Relaxed structures: P6422 TaSi2(10-10) on Fddd InOF(011)

3 cells of TaSi2(10-10) on 2 of InOF(011), with [0001] along [01-1]; the film is strained by +0.9% and −1.5% in the plane and +0.2% along its normal. The learned potential PET-MAD placed the film on the substrate, for up to three pairs of terminations. DFT then relaxed up to 6 Å on each side of the interface, with the rest of the substrate held and the rest of the film rigid, and the same atoms of each slab alone.

The strained slab of P6422 TaSi2(10-10) alone (54 Si and 27 Ta atoms), relaxed in r2SCAN+rVV10:
81
Lattice="6.6107 0 0 0 14.0899 0 0 0 25.6" pbc="T T F"
Ta 5.702 1.397 7.169
Ta 5.702 6.094 7.169
Ta 5.701 10.79 7.169
Si 1.309 0.353 7.508
Si 3.484 2.438 7.5
Si 1.31 5.05 7.508
Si 3.484 7.134 7.5
Si 1.308 9.747 7.508
Si 3.483 11.831 7.5
Si 5.708 3.745 8.208
Si 5.708 8.442 8.208
Si 5.708 13.138 8.207
Ta 3.502 0.201 8.966
Ta 1.304 2.597 8.966
Ta 3.502 4.897 8.966
Ta 1.304 7.293 8.966
Ta 3.501 9.594 8.966
Ta 1.304 11.99 8.966
Si 5.707 1.399 9.779
Si 5.707 6.095 9.778
Si 5.707 10.792 9.778
Si 1.287 0.29 10.352
Si 3.518 2.506 10.352
Si 1.287 4.987 10.352
Si 3.518 7.203 10.352
Si 1.287 9.684 10.352
Si 3.518 11.9 10.352
Ta 5.707 3.747 11.054
Ta 5.707 8.444 11.054
Ta 5.707 13.14 11.054
Si 3.491 0.274 11.671
Si 1.314 2.524 11.671
Si 3.491 4.97 11.671
Si 1.313 7.22 11.671
Si 3.491 9.667 11.671
Si 1.314 11.917 11.671
Si 5.707 1.399 12.371
Si 5.707 6.095 12.371
Si 5.707 10.792 12.371
Ta 1.306 0.224 13.108
Ta 3.497 2.573 13.11
Ta 1.306 4.92 13.108
Ta 3.497 7.27 13.11
Ta 1.306 9.617 13.108
Ta 3.497 11.966 13.11
Si 5.709 3.746 13.871
Si 5.709 8.442 13.871
Si 5.709 13.139 13.871
Si 3.522 0.183 14.49
Si 1.284 2.613 14.493
Si 3.522 4.879 14.49
Si 1.284 7.309 14.493
Si 3.522 9.576 14.49
Si 1.284 12.006 14.493
Ta 5.705 1.398 15.137
Ta 5.705 6.095 15.137
Ta 5.705 10.791 15.137
Si 1.316 0.146 15.767
Si 3.487 2.651 15.765
Si 1.316 4.843 15.767
Si 3.487 7.347 15.765
Si 1.316 9.539 15.767
Si 3.487 12.044 15.765
Si 5.707 3.743 16.561
Si 5.707 8.439 16.561
Si 5.707 13.136 16.561
Ta 3.497 0.283 17.191
Ta 1.31 2.514 17.194
Ta 3.497 4.979 17.191
Ta 1.31 7.21 17.194
Ta 3.497 9.676 17.191
Ta 1.31 11.907 17.194
Si 5.707 1.396 17.895
Si 5.707 6.093 17.895
Si 5.707 10.789 17.895
Si 1.094 0.059 18.356
Si 3.722 2.738 18.359
Si 1.094 4.756 18.356
Si 3.722 7.435 18.359
Si 1.094 9.452 18.356
Si 3.722 12.131 18.359

The interface (48 F, 48 In, 48 O, 54 Si and 27 Ta atoms), relaxed in r2SCAN+rVV10:
225
Lattice="6.6107 0 0 0 14.0899 0 0 0 44.8" pbc="T T F"
F 4.369 3.369 6.589
F 4.369 10.414 6.589
O 3.788 6.985 7.244
O 3.788 14.03 7.244
O 0.454 5.308 7.286
O 0.454 12.353 7.286
F 6.495 1.102 7.52
F 6.495 8.147 7.52
In 4.928 5.231 7.671
In 4.928 12.276 7.671
In 1.721 6.915 7.759
In 1.721 13.96 7.759
In 4.474 1.783 8.114
In 4.474 8.828 8.114
In 1.112 3.582 8.334
In 1.112 10.627 8.334
F 2.927 4.697 8.358
F 2.927 11.741 8.358
O 2.282 1.841 8.523
O 2.282 8.886 8.523
O 5.631 3.491 8.79
O 5.631 10.536 8.79
F 5.237 6.237 9.541
F 5.237 13.282 9.541
F 1.619 6.456 9.795
F 1.619 13.501 9.795
O 4.402 1.729 10.393
O 4.402 8.774 10.393
O 1.199 3.531 10.496
O 1.199 10.576 10.496
In 2.31 1.734 10.859
In 5.63 3.465 10.923
In 2.31 8.779 10.859
In 5.63 10.51 10.923
F 0.316 1.062 11.23
F 3.765 4.471 11.214
F 0.316 8.107 11.23
F 3.765 11.516 11.214
In 5.092 7.03 11.509
In 5.092 14.075 11.509
In 1.816 5.255 11.574
In 1.816 12.3 11.574
O 2.958 0 11.955
O 6.263 5.284 11.955
O 2.958 7.045 11.955
O 6.263 12.329 11.955
F 2.385 2.642 12.842
F 5.69 2.642 12.842
F 2.385 9.687 12.842
F 5.69 9.687 12.842
O 5.117 0 13.728
O 1.812 5.284 13.728
O 5.117 7.045 13.728
O 1.812 12.329 13.728
In 2.972 0 14.139
In 6.277 5.284 14.139
In 2.972 7.045 14.139
In 6.277 12.329 14.139
F 1.054 0.881 14.463
F 4.359 4.403 14.463
F 1.054 7.926 14.463
F 4.359 11.448 14.463
In 5.746 1.761 14.786
In 2.441 3.522 14.786
In 5.746 8.806 14.786
In 2.441 10.567 14.786
O 3.601 1.761 15.197
O 0.296 3.522 15.197
O 3.601 8.806 15.197
O 0.296 10.567 15.197
F 3.028 6.164 16.084
F 6.333 6.164 16.084
F 3.028 13.209 16.084
F 6.333 13.209 16.084
O 5.76 1.761 16.97
O 2.455 3.522 16.97
O 5.76 8.806 16.97
O 2.455 10.567 16.97
In 3.615 1.761 17.381
In 0.31 3.522 17.381
In 3.615 8.806 17.381
In 0.31 10.567 17.381
F 1.697 0.881 17.705
F 5.002 4.403 17.705
F 1.697 7.926 17.705
F 5.002 11.448 17.705
In 6.389 0 18.028
In 3.084 5.284 18.028
In 6.389 7.045 18.028
In 3.084 12.329 18.028
O 4.244 0 18.439
O 0.939 5.284 18.439
O 4.244 7.045 18.439
O 0.939 12.329 18.439
F 0.366 2.642 19.326
F 3.671 2.642 19.326
F 0.366 9.687 19.326
F 3.671 9.687 19.326
O 3.146 5.345 20.242
O 6.464 7.05 20.245
O 3.051 12.276 20.189
O 6.379 14.082 20.16
In 0.991 5.296 20.644
In 4.302 7.11 20.611
In 0.93 12.313 20.638
In 4.257 14.019 20.584
F 2.355 0.837 20.821
F 5.58 11.524 20.873
F 5.686 4.425 21.051
F 2.388 7.916 21.104
In 0.456 1.685 21.247
In 3.756 3.529 21.205
In 0.466 8.832 21.298
In 3.699 10.577 21.318
O 1.625 3.45 21.523
O 4.865 1.747 21.589
O 4.953 8.875 21.653
O 1.556 10.579 21.774
F 0.826 13.514 22.417
F 4.095 13.125 22.491
F 4.771 6.409 22.615
F 1.365 5.785 22.769
O 0.354 1.958 23.436
O 3.665 3.696 23.386
O 0.458 8.554 23.527
O 3.683 10.358 23.532
In 1.469 3.723 23.647
In 4.818 1.617 23.668
F 6.183 11.202 23.75
In 4.968 8.759 23.851
F 2.826 1.282 24.145
In 1.567 10.501 24.057
F 3.121 7.485 24.218
F 6.232 4.588 24.359
In 4.262 5.393 24.376
In 1.01 0.018 24.454
In 4.355 12.256 24.463
O 2.244 12.41 24.598
O 5.483 14.021 24.639
In 1.143 7.271 25.078
O 2.115 5.064 25.308
O 5.361 6.975 25.269
F 5.11 2.661 25.544
F 5.413 9.542 25.884
Si 1.583 9.734 26.761
Si 1.588 5.016 26.946
Si 1.393 0.436 26.985
Si 5.313 7.027 26.966
Si 5.373 12.033 26.953
Si 5.389 2.428 27.168
Si 3.396 8.407 27.637
Si 3.364 13.233 27.657
Si 3.426 3.705 27.789
Ta 5.695 9.595 28.127
Ta 1.117 7.289 28.206
Ta 5.663 4.854 28.346
Ta 1.103 12.028 28.28
Ta 5.629 0.204 28.415
Ta 1.14 2.65 28.381
Si 3.409 10.825 28.792
Si 3.39 6.083 28.927
Si 3.382 1.399 28.986
Si 1.222 0.298 29.716
Si 1.216 5.007 29.739
Si 5.602 7.219 29.713
Si 1.197 9.691 29.65
Si 5.555 11.872 29.692
Si 5.572 2.487 29.794
Ta 3.382 8.447 30.336
Ta 3.393 3.767 30.434
Ta 3.393 13.137 30.408
Si 5.603 0.258 31.034
Si 1.19 2.538 31.031
Si 5.607 4.985 31.007
Si 1.187 7.249 31.004
Si 5.603 9.665 30.973
Si 1.175 11.915 30.981
Si 3.393 10.782 31.642
Si 3.393 1.397 31.679
Si 3.389 6.122 31.655
Ta 1.183 0.23 32.444
Ta 5.603 2.58 32.443
Ta 1.183 4.927 32.444
Ta 5.603 7.277 32.443
Ta 1.183 9.623 32.444
Ta 5.603 11.973 32.443
Si 3.395 3.753 33.199
Si 3.395 8.45 33.199
Si 3.395 13.146 33.199
Si 5.6 0.179 33.845
Si 1.186 2.632 33.843
Si 5.6 4.876 33.845
Si 1.186 7.329 33.843
Si 5.6 9.572 33.845
Si 1.186 12.025 33.843
Ta 3.392 1.406 34.467
Ta 3.392 6.102 34.467
Ta 3.392 10.799 34.467
Si 1.192 0.193 35.169
Si 5.591 2.62 35.17
Si 1.192 4.89 35.169
Si 5.591 7.317 35.17
Si 1.192 9.586 35.169
Si 5.591 12.014 35.17
Si 3.392 3.755 35.727
Si 3.392 8.451 35.727
Si 3.392 13.148 35.727
Ta 5.593 0.229 36.547
Ta 1.191 2.582 36.54
Ta 5.593 4.926 36.547
Ta 1.191 7.279 36.54
Ta 5.593 9.622 36.547
Ta 1.191 11.976 36.54
Si 3.39 1.412 37.326
Si 3.39 6.108 37.326
Si 3.39 10.805 37.326
Si 1.164 0.139 37.986
Si 5.67 2.68 38.011
Si 1.164 4.836 37.986
Si 5.67 7.377 38.011
Si 1.164 9.533 37.986
Si 5.67 12.074 38.011
Ta 3.417 3.76 38.318
Ta 3.417 8.456 38.318
Ta 3.417 13.153 38.318

The strained slab of P6422 TaSi2(10-10) alone (54 Si and 27 Ta atoms), relaxed in r2SCAN+rVV10:
81
Lattice="6.6107 0 0 0 14.0899 0 0 0 25.6" pbc="T T F"
Si 1.432 0.311 7.157
Si 5.366 2.397 7.157
Si 1.432 5.008 7.157
Si 5.366 7.093 7.157
Si 1.432 9.705 7.157
Si 5.366 11.79 7.157
Si 3.4 3.701 7.694
Si 3.4 8.398 7.694
Si 3.399 13.095 7.694
Ta 5.625 0.128 8.359
Ta 1.172 2.581 8.36
Ta 5.625 4.824 8.359
Ta 1.173 7.277 8.36
Ta 5.625 9.521 8.359
Ta 1.172 11.974 8.36
Si 3.399 1.354 9.037
Si 3.399 6.05 9.037
Si 3.399 10.747 9.037
Si 5.584 2.463 9.749
Si 5.584 7.159 9.749
Si 5.584 11.856 9.749
Si 1.213 0.245 9.75
Si 1.213 4.942 9.75
Si 1.213 9.639 9.75
Ta 3.399 3.702 10.459
Ta 3.399 8.399 10.459
Ta 3.399 13.096 10.459
Si 5.602 0.227 11.055
Si 1.195 2.482 11.055
Si 5.602 4.923 11.055
Si 1.195 7.178 11.055
Si 5.602 9.62 11.055
Si 1.195 11.875 11.055
Si 3.398 1.354 11.727
Si 3.398 6.051 11.727
Si 3.398 10.747 11.727
Ta 1.188 0.179 12.49
Ta 5.608 2.529 12.489
Ta 1.188 4.876 12.49
Ta 5.608 7.226 12.489
Ta 1.188 9.573 12.49
Ta 5.608 11.922 12.489
Si 3.401 3.702 13.245
Si 3.401 8.399 13.245
Si 3.401 13.095 13.245
Si 5.605 0.128 13.891
Si 1.191 2.581 13.89
Si 5.605 4.825 13.891
Si 1.191 7.278 13.89
Si 5.605 9.522 13.891
Si 1.191 11.975 13.89
Ta 3.397 1.355 14.513
Ta 3.397 6.051 14.513
Ta 3.397 10.748 14.513
Si 1.197 0.142 15.215
Si 5.597 2.569 15.216
Si 1.197 4.839 15.215
Si 5.597 7.266 15.216
Si 1.197 9.536 15.215
Si 5.597 11.963 15.216
Si 3.397 3.704 15.774
Si 3.397 8.401 15.774
Si 3.397 13.097 15.774
Ta 5.599 0.178 16.594
Ta 1.197 2.531 16.586
Ta 5.599 4.875 16.594
Ta 1.197 7.228 16.586
Ta 5.599 9.571 16.594
Ta 1.197 11.925 16.586
Si 3.396 1.361 17.372
Si 3.396 6.058 17.372
Si 3.396 10.754 17.372
Si 1.169 0.088 18.032
Si 1.169 4.785 18.032
Si 1.169 9.482 18.032
Si 5.675 2.63 18.058
Si 5.675 7.326 18.058
Si 5.675 12.023 18.058
Ta 3.423 3.709 18.364
Ta 3.423 8.406 18.364
Ta 3.423 13.102 18.364
